Relaxed structures from a DFT study of these cases:
- a Ga dangling bond (backed by three N) with added Cl near the interface of Al2SiO5 on GaN(0001)
- a Ga dangling bond (backed by three N) near the interface of Al2SiO5 on GaN(0001)

They can include metastable forms and reference structures, such as a clean host or a free molecule. Learned potentials proposed many of the starting structures, and made any amorphous part.

A periodic cell (Al30ClGa75H3N75O76Si15), relaxed in r2SCAN:
275
Lattice="11.4785 0 0 -0.4415 11.47 0 0.5053 -0.5656 23.5528" pbc="T T T"
N 3.591 0.925 0.016
N 0.461 1.664 0.04
N 10.278 7.847 0.04
N 7.237 8.608 0.049
N 0.996 10.138 0.028
N 2.692 3.964 0.066
N 8.066 5.558 0.07
N 9.384 10.874 0.07
Ga 8.466 0.729 0.503
Ga 5.386 1.5 0.488
Ga 7.562 3.742 0.546
Ga 3.635 7.538 0.518
Ga 10.683 3.015 0.618
Ga 4.497 4.52 0.573
Ga 1.397 5.288 0.591
Ga 9.88 5.997 0.571
Ga 6.693 6.828 0.62
Ga 0.58 8.331 0.633
Ga 5.848 9.838 0.559
Ga 2.822 10.555 0.571
Ga 2.24 2.193 0.665
Ga 8.943 9.082 0.711
Ga -0.328 11.382 0.703
N 8.478 0.695 2.478
N 5.402 1.454 2.469
N 7.598 3.748 2.509
N 4.511 4.506 2.541
N 9.828 6.044 2.54
N 3.618 7.568 2.519
N 5.851 9.889 2.524
N 2.763 10.625 2.54
N 2.297 2.199 2.593
N 10.692 2.99 2.57
N 1.425 5.301 2.552
N 6.725 6.816 2.576
N 0.563 8.339 2.569
N 8.952 9.107 2.627
N -0.34 11.386 2.622
Ga 6.721 0.197 3.157
Ga 3.649 0.933 3.176
Ga 0.531 1.714 3.224
Ga 8.916 2.478 3.158
Ga 5.835 3.238 3.152
Ga 2.749 4.009 3.168
Ga 11.144 4.777 3.191
Ga 8.054 5.532 3.165
Ga 4.946 6.296 3.157
Ga 1.885 7.066 3.206
Ga 10.276 7.817 3.208
Ga 7.162 8.6 3.19
Ga 4.082 9.346 3.159
Ga 1.009 10.12 3.214
Ga 9.356 10.904 3.21
N 6.732 0.197 5.12
N 3.645 0.946 5.142
N 8.932 2.477 5.114
N 5.843 3.244 5.112
N 2.75 4.01 5.128
N 11.149 4.778 5.139
N 8.059 5.531 5.125
N 4.951 6.301 5.118
N 7.166 8.605 5.145
N 4.079 9.362 5.13
N 0.548 1.717 5.172
N 1.873 7.075 5.157
N 10.271 7.839 5.157
N 0.997 10.132 5.168
N 9.373 10.903 5.155
Ga 6.717 6.805 5.742
Ga 11.583 -0.067 5.792
Ga 8.495 0.707 5.778
Ga 5.41 1.471 5.763
Ga 2.324 2.235 5.778
Ga 10.692 2.999 5.766
Ga 7.608 3.746 5.758
Ga 4.517 4.52 5.756
Ga 1.436 5.286 5.776
Ga 9.823 6.05 5.767
Ga 3.645 7.576 5.774
Ga 0.555 8.348 5.799
Ga 8.935 9.111 5.776
Ga 5.841 9.882 5.762
Ga 2.765 10.634 5.79
N 8.517 0.707 7.73
N 5.414 1.478 7.718
N 2.335 2.245 7.745
N 10.703 3.008 7.71
N 7.617 3.735 7.715
N 4.516 4.521 7.71
N 1.44 5.299 7.721
N 9.834 6.061 7.714
N 6.715 6.799 7.688
N 3.644 7.576 7.727
N 8.938 9.115 7.735
N 5.839 9.889 7.721
N 11.582 -0.059 7.755
N 0.556 8.369 7.758
N 2.759 10.639 7.776
Ga 6.747 0.211 8.341
Ga 3.664 0.971 8.349
Ga 0.549 1.746 8.345
Ga 8.057 5.535 8.303
Ga 7.156 8.578 8.317
Ga 8.962 2.487 8.384
Ga 5.839 3.27 8.367
Ga 2.761 4.05 8.393
Ga 11.161 4.784 8.357
Ga 4.958 6.29 8.374
Ga 1.88 7.075 8.383
Ga 10.267 7.84 8.363
Ga 4.093 9.335 8.37
Ga 0.974 10.15 8.395
Ga 9.374 10.895 8.391
N 8.071 5.524 10.224
N 7.137 8.556 10.247
N 6.767 0.227 10.271
N 0.567 1.768 10.271
N 5.826 3.279 10.322
N 11.167 4.796 10.293
N 4.948 6.279 10.315
N 1.863 7.098 10.31
N 10.275 7.851 10.33
N 3.681 0.957 10.356
N 8.994 2.48 10.352
N 2.748 4.075 10.362
N 4.083 9.32 10.368
N 0.976 10.191 10.428
N 9.384 10.877 10.376
Ga 2.792 10.625 10.769
Ga 5.466 1.478 10.936
Ga 2.321 2.273 10.864
Ga 7.621 3.764 10.882
Ga 9.812 6.049 10.859
Ga 6.729 6.756 10.902
Ga 8.901 9.074 10.892
Ga 5.882 9.888 10.883
Ga 11.562 0.03 11.006
Ga 8.516 0.696 10.988
Ga 10.752 3.038 11.007
Ga 1.405 5.348 11.024
Ga 3.628 7.509 11.05
Ga 0.555 8.353 10.978
Ga 4.514 4.543 11.074
O 6.706 6.082 12.616
O 6.055 10.263 12.611
O 11.237 0.806 12.677
O 2.345 2.118 12.714
O 7.678 3.588 12.736
O 9.688 5.726 12.674
O 5.548 1.687 12.815
O 3.553 6.987 12.786
O 0.845 8.254 12.781
O 8.517 0.792 12.882
O 11.227 3.352 12.857
O 4.169 4.07 12.899
O 1.083 5.614 12.886
Cl 8.319 8.645 12.964
Al 7.257 1.979 13.442
Al 0.747 2.011 13.503
Al 8.148 5.205 13.51
Al 3.943 2.133 13.604
Al 11.024 4.966 13.589
O 3.724 9.918 13.561
O 10.485 10.009 13.567
Al 2.104 6.867 13.733
Al 10.009 0.019 13.759
Si 5.356 9.844 13.977
Si 0.216 9.039 14.113
Al 6.173 6.806 14.18
Si 4.132 4.673 14.433
O 5.605 8.359 14.497
O 1.253 10.321 14.461
O 3.492 0.762 14.569
O 9.233 4.372 14.712
O 7.85 6.585 14.711
Si 2.805 10.668 14.655
O 5.447 5.407 14.885
O 10.635 8.009 15.002
O 7.207 2.282 15.102
O 3.948 3.16 15.12
O 2.859 5.493 15.072
O 1.489 7.876 15.051
O 5.738 10.908 15.129
O 0.8 1.822 15.186
O 9.813 0.554 15.383
O 11.294 5.501 15.36
Al 8.938 7.767 15.391
Si 9.873 4.952 16.054
Al 0.342 7.128 16.186
O 8.367 9.168 16.204
O 3.394 10.302 16.165
Al 0.988 0.853 16.55
Si 6.69 2.399 16.574
Al 5.497 -0.375 16.715
O 9.292 6.348 16.746
O 5.286 1.536 16.827
Al 3.547 2.494 16.801
Al 9.406 1.001 16.934
Al 2.757 5.16 16.941
O 0.677 10.635 17.006
O 1.784 3.582 17.07
O 10.18 3.778 17.096
O 6.677 3.858 17.206
O 2.602 1.068 17.355
O 1.46 6.318 17.365
O 7.79 1.533 17.518
O 11.184 8.144 17.539
O 4.052 3.995 17.681
O 3.841 6.706 17.74
Si 8.028 9.613 17.693
O 6.442 10.124 17.74
Al 2.577 10.764 17.669
O 11.16 1.418 17.828
Al 0.241 3.32 17.794
O 6.61 6.767 17.774
O 9.352 -0.421 18.102
Si 0.325 9.467 18.102
Al 8.313 6.695 18.26
O 1.961 9.169 18.402
O 4.185 10.951 18.399
Al 2.339 7.405 18.475
Al 5.593 4.129 18.551
Si 5.243 6.933 18.586
O 8.39 8.424 18.718
Al 10.643 0.18 19.245
O 8.876 5.314 19.229
Al 5.441 10.118 19.274
O 11.128 10.233 19.318
Al 7.516 1.735 19.383
O 11.388 4.022 19.388
O 4.951 8.35 19.36
O 9.135 2.533 19.465
O 6.185 2.835 19.605
O 5.338 5.588 19.578
Si 9.746 4.066 19.675
O 7.157 0.057 19.948
O 2.058 6.967 20.072
O 10.635 0.919 20.904
O 5.37 10.064 21.126
O 1.741 -0.372 21.285
O 7.617 1.95 21.343
O 1.423 2.541 21.275
O 10.013 3.835 21.327
O 2.33 4.717 21.276
O 9.383 7.319 21.269
O 6.368 7.486 21.34
O 8.061 9.849 21.349
O 4.601 2.595 21.402
Al 0.432 4.214 21.429
O 0.25 6.008 21.444
O 0.248 8.636 21.44
O 2.945 9.073 21.359
Si 6.22 2.934 21.513
O 6.696 4.472 21.487
Al 5.665 5.87 21.509
Si 2.429 6.34 21.495
O 4.054 6.689 21.512
Al 4.617 8.449 21.499
Si 6.789 10.815 21.494
Al 9.39 2.153 21.552
Al 0.81 0.982 21.735
Al 7.932 8.136 21.713
Al 3.038 3.194 21.772
Si 10.871 7.311 21.831
Si 1.525 9.593 21.803
H 4.052 0.36 22.548
H 8.531 4.992 22.602
H 9.888 10.233 22.603
N 7.196 -0.335 23.264
N 9.45 1.934 23.436
N 6.304 2.699 23.415
N 2.308 6.517 23.356
N 11.686 4.162 23.454
N 5.474 5.716 23.524
N 4.636 8.739 23.485

A periodic cell (Al30ClGa75H3N75O76Si15, charge +2), relaxed in HSE06:
275
Lattice="11.4785 0 0 -0.4415 11.47 0 0.5053 -0.5656 23.5528" pbc="T T T"
N 3.586 0.926 0.025
N 10.271 7.846 0.047
N 0.99 10.137 0.037
N 0.464 1.663 0.055
N 2.693 3.963 0.079
N 8.062 5.553 0.079
N 7.231 8.603 0.068
N 9.377 10.872 0.081
Ga 8.46 0.723 0.512
Ga 5.38 1.496 0.491
Ga 3.628 7.536 0.53
Ga 10.684 3.012 0.629
Ga 7.563 3.739 0.554
Ga 4.498 4.516 0.576
Ga 1.401 5.291 0.599
Ga 9.872 5.999 0.582
Ga 6.69 6.822 0.633
Ga 0.574 8.331 0.637
Ga 5.842 9.836 0.569
Ga 2.811 10.56 0.583
Ga 2.24 2.193 0.676
Ga 8.939 9.082 0.72
Ga -0.336 11.381 0.709
N 8.464 0.696 2.485
N 5.39 1.455 2.473
N 7.588 3.748 2.516
N 4.503 4.506 2.544
N 9.817 6.046 2.549
N 3.608 7.57 2.525
N 5.838 9.891 2.531
N 2.751 10.628 2.549
N 2.288 2.201 2.603
N 10.681 2.991 2.577
N 1.417 5.303 2.556
N 6.713 6.817 2.585
N 0.552 8.341 2.574
N 8.94 9.109 2.636
N -0.353 11.388 2.629
Ga 5.824 3.238 3.149
Ga 6.707 0.199 3.156
Ga 3.638 0.936 3.177
Ga 0.521 1.717 3.22
Ga 8.905 2.48 3.156
Ga 2.74 4.011 3.165
Ga 11.135 4.778 3.186
Ga 8.041 5.533 3.161
Ga 4.934 6.295 3.154
Ga 1.873 7.067 3.202
Ga 10.265 7.82 3.205
Ga 7.149 8.602 3.187
Ga 4.069 9.347 3.158
Ga 0.996 10.123 3.211
Ga 9.342 10.908 3.207
N 6.711 0.201 5.122
N 3.626 0.951 5.148
N 8.914 2.482 5.117
N 5.824 3.246 5.112
N 2.734 4.014 5.129
N 11.134 4.78 5.136
N 8.038 5.536 5.123
N 4.933 6.304 5.118
N 7.145 8.61 5.147
N 4.061 9.366 5.133
N 0.53 1.724 5.17
N 1.858 7.079 5.155
N 10.252 7.844 5.16
N 0.98 10.139 5.17
N 9.35 10.913 5.158
Ga 7.587 3.752 5.74
Ga 4.499 4.523 5.742
Ga 9.804 6.048 5.741
Ga 6.698 6.809 5.726
Ga 5.82 9.888 5.749
Ga 11.563 -0.057 5.77
Ga 8.469 0.716 5.768
Ga 5.39 1.475 5.754
Ga 2.302 2.241 5.766
Ga 10.675 3.003 5.754
Ga 1.419 5.289 5.76
Ga 3.629 7.579 5.761
Ga 0.542 8.352 5.776
Ga 8.913 9.121 5.754
Ga 2.748 10.639 5.778
N 11.553 -0.042 7.74
N 8.476 0.723 7.733
N 5.388 1.483 7.718
N 2.3 2.253 7.746
N 10.68 3.013 7.709
N 7.587 3.749 7.703
N 4.492 4.525 7.704
N 1.419 5.305 7.714
N 9.809 6.056 7.693
N 6.69 6.809 7.684
N 3.625 7.579 7.724
N 0.538 8.374 7.743
N 8.909 9.134 7.73
N 5.812 9.895 7.718
N 2.737 10.645 7.78
Ga 6.709 0.21 8.334
Ga 3.633 0.986 8.322
Ga 0.519 1.752 8.338
Ga 5.815 3.276 8.341
Ga 11.141 4.79 8.329
Ga 8.032 5.544 8.272
Ga 10.241 7.837 8.285
Ga 7.123 8.588 8.283
Ga 0.94 10.163 8.35
Ga 9.349 10.925 8.347
Ga 8.931 2.509 8.354
Ga 2.738 4.054 8.369
Ga 4.934 6.29 8.354
Ga 1.861 7.078 8.354
Ga 4.071 9.337 8.35
N 8.044 5.546 10.203
N 10.229 7.854 10.25
N 7.109 8.574 10.243
N 6.711 0.22 10.288
N 3.637 0.974 10.342
N 0.519 1.77 10.289
N 8.956 2.517 10.333
N 5.803 3.284 10.305
N 2.72 4.08 10.349
N 11.148 4.81 10.281
N 4.925 6.277 10.313
N 1.837 7.106 10.299
N 4.053 9.326 10.367
N 0.931 10.213 10.389
N 9.338 10.917 10.365
Ga 8.872 9.095 10.694
Ga 2.748 10.639 10.681
Ga 2.28 2.285 10.847
Ga 7.59 3.799 10.848
Ga 9.792 6.063 10.809
Ga 6.697 6.772 10.848
Ga 8.453 0.744 10.927
Ga 5.416 1.495 10.904
Ga 0.509 8.372 10.856
Ga 5.839 9.89 10.899
Ga 11.519 0.04 11.007
Ga 10.717 3.063 10.975
Ga 4.481 4.532 11.039
Ga 1.387 5.354 10.993
Ga 3.599 7.514 11.029
O 9.726 5.777 12.642
O 6.873 6.413 12.635
O 2.304 2.181 12.703
O 7.575 3.755 12.721
O 0.442 8.308 12.652
O 6.161 9.983 12.655
O 11.264 0.684 12.784
O 8.395 0.99 12.82
O 5.492 1.693 12.795
O 3.558 6.968 12.761
O 11.159 3.298 12.861
O 4.206 4.068 12.905
O 1.121 5.525 12.902
Cl 8.712 8.905 13.077
Al 7.147 2.153 13.418
O 9.772 10.093 13.361
Al 0.735 1.993 13.519
Al 8.18 5.331 13.483
O 3.747 9.909 13.541
Al 3.89 2.095 13.581
Al 11.003 4.938 13.562
Al 9.774 0.327 13.749
Al 2.336 6.454 13.823
Si 5.355 9.784 14.013
Si 0.514 8.703 14.159
Al 6.262 6.882 14.256
O 1.231 10.139 14.395
O 3.337 0.716 14.482
Si 4.345 4.562 14.456
Si 2.785 10.623 14.617
O 9.244 4.44 14.673
O 7.968 6.729 14.719
O 5.531 8.335 14.663
O 5.664 5.341 14.793
O 1.562 7.628 14.915
O 10.72 8.126 15.029
O 7.175 2.334 15.09
O 4.081 3.069 15.122
O 3.072 5.393 15.117
O 5.741 10.905 15.104
O 0.803 1.812 15.202
O 11.304 5.519 15.347
O 9.734 0.704 15.396
Al 9.058 7.771 15.572
Si 9.892 4.939 16.041
O 3.386 10.291 16.114
Al 0.401 7.046 16.232
O 8.464 9.232 16.22
Al 1.05 0.889 16.588
Si 6.718 2.399 16.587
Al 5.554 -0.398 16.712
O 5.33 1.504 16.835
Al 3.648 2.452 16.835
O 9.366 6.342 16.785
Al 9.452 1.082 16.995
O 10.216 3.732 17.026
Al 2.85 5.113 17.023
O 0.738 10.645 16.968
O 1.826 3.582 17.082
O 6.689 3.855 17.219
O 1.559 6.313 17.348
O 2.666 1.063 17.363
O 7.807 1.545 17.527
O 11.26 8.138 17.495
Al 2.622 10.754 17.643
O 4.109 3.949 17.708
O 3.902 6.65 17.748
Si 8.087 9.652 17.712
O 6.498 10.13 17.739
O 11.218 1.426 17.84
Al 0.271 3.325 17.79
O 6.675 6.758 17.793
O 9.391 -0.38 18.125
Si 0.384 9.471 18.065
Al 8.355 6.691 18.328
O 2.011 9.155 18.355
O 4.229 10.909 18.351
Al 2.426 7.404 18.496
Al 5.645 4.115 18.594
Si 5.302 6.916 18.598
O 8.461 8.433 18.694
O 8.907 5.285 19.233
Al 10.691 0.178 19.271
O 4.97 8.341 19.312
Al 5.473 10.099 19.274
O 11.179 10.229 19.27
Al 7.541 1.723 19.415
O 9.169 2.514 19.443
O 11.396 4.032 19.355
O 6.208 2.815 19.625
O 5.381 5.583 19.586
Si 9.777 4.039 19.689
O 7.157 0.047 19.967
O 2.065 6.95 20.064
O 10.659 0.909 20.917
O 5.368 10.041 21.117
O 1.738 -0.379 21.293
O 7.646 1.959 21.345
O 1.432 2.547 21.294
O 10.05 3.806 21.327
O 2.328 4.72 21.298
O 9.38 7.314 21.276
O 6.362 7.487 21.35
O 4.612 2.617 21.406
O 0.242 8.636 21.446
O 2.934 9.054 21.367
O 8.052 9.83 21.356
Si 6.233 2.935 21.534
Al 0.45 4.218 21.487
O 6.698 4.474 21.498
Al 5.665 5.87 21.542
O 0.264 6.014 21.457
Si 2.422 6.344 21.506
O 4.053 6.687 21.51
Al 4.607 8.447 21.547
Si 6.783 10.793 21.506
Al 9.413 2.134 21.582
Al 7.928 8.125 21.743
Al 0.831 0.985 21.756
Al 3.048 3.201 21.788
Si 10.868 7.31 21.842
Si 1.519 9.588 21.817
H 4.042 0.361 22.559
H 8.519 4.989 22.614
H 9.879 10.23 22.617
N 7.19 -0.342 23.266
N 6.309 2.693 23.419
N 2.308 6.521 23.362
N 9.452 1.928 23.454
N 11.684 4.164 23.476
N 5.47 5.716 23.537
N 4.627 8.741 23.503

A periodic cell (Al30ClGa75H3N75O76Si15, charge +2), relaxed in HSE06:
275
Lattice="11.4785 0 0 -0.4415 11.47 0 0.5053 -0.5656 23.5528" pbc="T T T"
N 3.588 0.921 0.025
N 10.275 7.842 0.046
N 0.991 10.132 0.037
N 0.465 1.659 0.054
N 2.696 3.958 0.079
N 8.065 5.55 0.076
N 7.233 8.602 0.065
N 9.378 10.87 0.081
Ga 8.462 0.721 0.513
Ga 5.381 1.493 0.491
Ga 3.631 7.53 0.532
Ga 10.688 3.009 0.629
Ga 7.565 3.738 0.555
Ga 4.501 4.511 0.574
Ga 1.401 5.285 0.596
Ga 9.875 5.995 0.579
Ga 6.694 6.82 0.631
Ga 0.576 8.326 0.637
Ga 5.844 9.832 0.568
Ga 2.813 10.555 0.583
Ga 2.241 2.189 0.675
Ga 8.941 9.079 0.717
Ga -0.334 11.377 0.709
N 8.464 0.698 2.486
N 5.39 1.456 2.473
N 7.588 3.751 2.516
N 4.504 4.508 2.543
N 9.818 6.047 2.547
N 3.609 7.569 2.527
N 5.839 9.891 2.529
N 2.752 10.628 2.55
N 2.288 2.202 2.602
N 10.682 2.993 2.577
N 1.416 5.304 2.555
N 6.715 6.818 2.583
N 0.553 8.341 2.574
N 8.941 9.11 2.633
N -0.351 11.389 2.628
Ga 5.824 3.24 3.148
Ga 6.706 0.199 3.155
Ga 3.638 0.937 3.177
Ga 0.521 1.718 3.219
Ga 8.905 2.482 3.155
Ga 2.74 4.012 3.163
Ga 11.135 4.781 3.187
Ga 8.043 5.537 3.163
Ga 4.937 6.297 3.156
Ga 1.874 7.068 3.204
Ga 10.265 7.821 3.203
Ga 7.149 8.604 3.185
Ga 4.071 9.348 3.158
Ga 0.997 10.123 3.211
Ga 9.343 10.909 3.206
N 6.707 0.203 5.121
N 3.623 0.956 5.149
N 8.912 2.49 5.115
N 5.822 3.252 5.111
N 2.733 4.019 5.128
N 11.132 4.788 5.139
N 8.038 5.547 5.127
N 4.935 6.311 5.121
N 7.146 8.616 5.143
N 4.062 9.37 5.135
N 0.529 1.731 5.168
N 1.856 7.084 5.157
N 10.251 7.85 5.157
N 0.979 10.141 5.171
N 9.349 10.919 5.156
Ga 7.586 3.761 5.737
Ga 4.498 4.53 5.742
Ga 9.805 6.059 5.748
Ga 6.698 6.821 5.733
Ga 11.563 -0.051 5.766
Ga 8.466 0.722 5.762
Ga 5.389 1.48 5.751
Ga 2.3 2.247 5.765
Ga 10.674 3.01 5.75
Ga 1.42 5.295 5.762
Ga 3.628 7.584 5.763
Ga 0.537 8.355 5.781
Ga 8.912 9.125 5.752
Ga 5.823 9.889 5.754
Ga 2.749 10.642 5.777
N 11.554 -0.032 7.734
N 8.466 0.735 7.724
N 5.383 1.492 7.715
N 2.295 2.264 7.746
N 10.678 3.024 7.707
N 7.583 3.764 7.698
N 4.489 4.537 7.703
N 1.42 5.312 7.717
N 9.811 6.076 7.703
N 6.691 6.831 7.693
N 3.621 7.589 7.726
N 8.909 9.146 7.721
N 5.817 9.896 7.726
N 0.529 8.379 7.75
N 2.738 10.651 7.78
Ga 6.701 0.215 8.329
Ga 3.627 0.994 8.316
Ga 0.515 1.76 8.336
Ga 8.925 2.521 8.339
Ga 5.811 3.287 8.336
Ga 11.139 4.802 8.327
Ga 8.031 5.559 8.27
Ga 10.228 7.861 8.313
Ga 7.142 8.605 8.315
Ga 0.939 10.17 8.342
Ga 9.343 10.935 8.331
Ga 2.739 4.063 8.373
Ga 4.935 6.303 8.354
Ga 1.857 7.087 8.355
Ga 4.074 9.343 8.354
N 8.044 5.565 10.198
N 6.691 0.224 10.284
N 3.623 0.984 10.33
N 0.51 1.78 10.3
N 8.947 2.537 10.315
N 5.797 3.298 10.3
N 11.148 4.823 10.28
N 4.926 6.294 10.308
N 1.833 7.114 10.301
N 10.212 7.891 10.29
N 7.142 8.6 10.283
N 9.329 10.957 10.317
N 2.723 4.085 10.358
N 4.055 9.337 10.375
N 0.927 10.221 10.381
Ga 2.745 10.649 10.671
Ga 7.584 3.819 10.832
Ga 9.79 6.082 10.803
Ga 8.884 9.158 10.818
Ga 8.435 0.766 10.885
Ga 5.399 1.508 10.888
Ga 2.275 2.292 10.854
Ga 6.702 6.795 10.854
Ga 0.509 8.381 10.862
Ga 5.843 9.896 10.922
Ga 11.504 0.043 10.964
Ga 10.702 3.077 10.961
Ga 4.487 4.551 11.047
Ga 1.388 5.361 10.99
Ga 3.599 7.523 11.027
O 9.736 5.762 12.627
O 6.807 6.337 12.617
O 2.269 2.129 12.71
O 7.581 3.759 12.7
O 0.476 8.347 12.662
O 6.201 9.915 12.675
O 11.188 0.547 12.808
O 8.322 1.004 12.781
O 5.452 1.7 12.773
O 3.551 6.966 12.754
O 11.138 3.252 12.861
O 4.199 4.074 12.919
O 1.123 5.502 12.903
Cl 9.02 9.549 13.14
Al 7.096 2.184 13.387
Al 0.683 1.91 13.507
Al 8.175 5.348 13.453
Al 3.867 2.106 13.588
Al 11.002 4.913 13.55
O 3.788 9.937 13.551
Al 9.658 0.312 13.704
Al 2.353 6.418 13.823
Si 5.388 9.772 14.035
Al 6.28 6.902 14.23
Si 0.59 8.69 14.176
O 1.281 10.134 14.411
O 3.367 0.731 14.525
Si 4.384 4.563 14.472
O 8.019 6.838 14.596
Si 2.828 10.636 14.633
O 9.204 4.46 14.677
O 5.515 8.322 14.696
O 5.7 5.354 14.806
O 1.598 7.598 14.926
O 10.768 8.183 15.043
O 7.058 2.369 15.054
O 4.096 3.074 15.132
O 3.101 5.388 15.126
O 5.786 10.894 15.126
O 9.611 1.483 15.186
O 0.807 1.722 15.183
O 11.285 5.543 15.321
O 9.957 0.017 15.482
Al 9.084 7.827 15.518
Si 9.874 4.976 16.029
O 3.417 10.287 16.131
Al 0.409 7.041 16.24
O 8.465 9.218 16.269
Al 1.068 0.852 16.593
Si 6.698 2.393 16.575
O 9.337 6.383 16.745
Al 5.123 11.063 16.73
Al 3.644 2.436 16.836
O 5.322 1.49 16.854
Al 9.456 1.033 16.951
O 1.83 3.56 17.046
O 10.23 3.801 17.033
Al 2.86 5.099 17.019
O 0.765 10.613 16.976
O 6.694 3.836 17.235
O 1.56 6.287 17.35
O 2.666 1.049 17.384
O 7.809 1.508 17.469
O 11.273 8.115 17.521
O 4.104 3.932 17.719
Al 2.633 10.738 17.659
O 11.189 1.407 17.784
Al 0.273 3.33 17.76
O 3.901 6.636 17.753
O 6.673 6.758 17.791
Si 8.078 9.634 17.756
O 6.491 10.109 17.761
Si 0.395 9.454 18.083
O 9.366 -0.383 18.154
Al 8.357 6.693 18.312
O 2.021 9.137 18.376
O 4.231 10.904 18.372
Al 2.427 7.383 18.502
Al 5.643 4.099 18.602
Si 5.302 6.907 18.601
O 8.451 8.422 18.741
O 8.929 5.285 19.208
Al 10.677 0.18 19.268
O 11.41 4 19.346
O 4.964 8.327 19.323
Al 5.465 10.085 19.29
O 11.176 10.238 19.264
Al 7.549 1.708 19.396
O 9.167 2.507 19.402
O 6.213 2.795 19.623
O 5.385 5.572 19.586
Si 9.785 4.026 19.661
O 7.151 0.042 19.969
O 2.063 6.937 20.07
O 10.661 0.912 20.911
O 5.372 10.032 21.127
O 1.738 -0.389 21.292
O 7.658 1.954 21.337
O 1.438 2.538 21.292
O 10.049 3.796 21.304
O 2.329 4.712 21.299
O 9.381 7.308 21.28
O 4.618 2.615 21.404
O 6.364 7.48 21.351
O 0.244 8.627 21.443
O 2.936 9.045 21.369
O 8.056 9.831 21.358
Si 6.241 2.926 21.527
Al 0.45 4.208 21.477
O 6.704 4.465 21.493
Al 5.67 5.862 21.542
O 0.258 6.002 21.454
Si 2.427 6.334 21.51
O 4.056 6.676 21.511
Al 4.61 8.436 21.549
Si 6.786 10.791 21.509
Al 9.417 2.132 21.588
Al 7.93 8.122 21.738
Al 0.834 0.978 21.754
Al 3.052 3.194 21.788
Si 10.87 7.301 21.84
Si 1.521 9.579 21.817
H 4.045 0.356 22.559
H 8.522 4.986 22.61
H 9.88 10.229 22.616
N 7.192 -0.344 23.268
N 6.314 2.687 23.415
N 2.31 6.515 23.363
N 9.455 1.926 23.457
N 11.684 4.158 23.47
N 5.474 5.711 23.536
N 4.628 8.734 23.505
